Relaxed structures: GeBi4STe6

In GeBi4STe6, every Bi atom was replaced by Sc or As. Each began in the structure of GeBi4STe6, and the atoms and the lattice relaxed within its symmetry.

GeBi4STe6 (P-3m1), relaxed in LDA (VASP):
{"group": "P-3m1", "cell": {"a": 4.267, "c": 23.043}, "sites": [["Bi", "2d", "1/3", "2/3", 0.1607], ["Bi", "2d", "1/3", "2/3", 0.428], ["Ge", "1a", 0, 0, 0], ["S", "1b", 0, 0, 0.5], ["Te", "2c", 0, 0, 0.2376], ["Te", "2d", "1/3", "2/3", 0.6489], ["Te", "2d", "1/3", "2/3", 0.9293]]}

GeBi4STe6 (P-3m1), relaxed in BEEF-vdW (VASP):
{"group": "P-3m1", "cell": {"a": 4.388, "c": 24.762}, "sites": [["Bi", "2d", "1/3", "2/3", 0.1557], ["Bi", "2d", "1/3", "2/3", 0.4295], ["Ge", "1a", 0, 0, 0], ["S", "1b", 0, 0, 0.5], ["Te", "2c", 0, 0, 0.2271], ["Te", "2d", "1/3", "2/3", 0.6421], ["Te", "2d", "1/3", "2/3", 0.931]]}

GeSc4STe6 (P-3m1), relaxed in rVV10 (our DFT code):
{"group": "P-3m1", "cell": {"a": 4.099, "c": 23.579}, "sites": [["Ge", "1a", 0, 0, 0], ["S", "1b", 0, 0, 0.5], ["Sc", "2d", "1/3", "2/3", 0.1608], ["Sc", "2d", "1/3", "2/3", 0.4337], ["Te", "2c", 0, 0, 0.2278], ["Te", "2d", "1/3", "2/3", 0.6348], ["Te", "2d", "1/3", "2/3", 0.922]]}

GeAs4STe6 (P-3m1), relaxed in rVV10 (our DFT code):
{"group": "P-3m1", "cell": {"a": 4.116, "c": 22.969}, "sites": [["As", "2d", "1/3", "2/3", 0.1634], ["As", "2d", "1/3", "2/3", 0.4322], ["Ge", "1a", 0, 0, 0], ["S", "1b", 0, 0, 0.5], ["Te", "2c", 0, 0, 0.2333], ["Te", "2d", "1/3", "2/3", 0.6379], ["Te", "2d", "1/3", "2/3", 0.9208]]}

GeAs4STe6 (P-3m1), relaxed in LDA (VASP):
{"group": "P-3m1", "cell": {"a": 3.984, "c": 21.983}, "sites": [["As", "2d", "1/3", "2/3", 0.164], ["As", "2d", "1/3", "2/3", 0.4336], ["Ge", "1a", 0, 0, 0], ["S", "1b", 0, 0, 0.5], ["Te", "2c", 0, 0, 0.2364], ["Te", "2d", "1/3", "2/3", 0.639], ["Te", "2d", "1/3", "2/3", 0.9202]]}

GeAs4STe6 (P-3m1), relaxed in BEEF-vdW (VASP):
{"group": "P-3m1", "cell": {"a": 4.083, "c": 23.672}, "sites": [["As", "2d", "1/3", "2/3", 0.1581], ["As", "2d", "1/3", "2/3", 0.4342], ["Ge", "1a", 0, 0, 0], ["S", "1b", 0, 0, 0.5], ["Te", "2c", 0, 0, 0.2257], ["Te", "2d", "1/3", "2/3", 0.6337], ["Te", "2d", "1/3", "2/3", 0.9232]]}
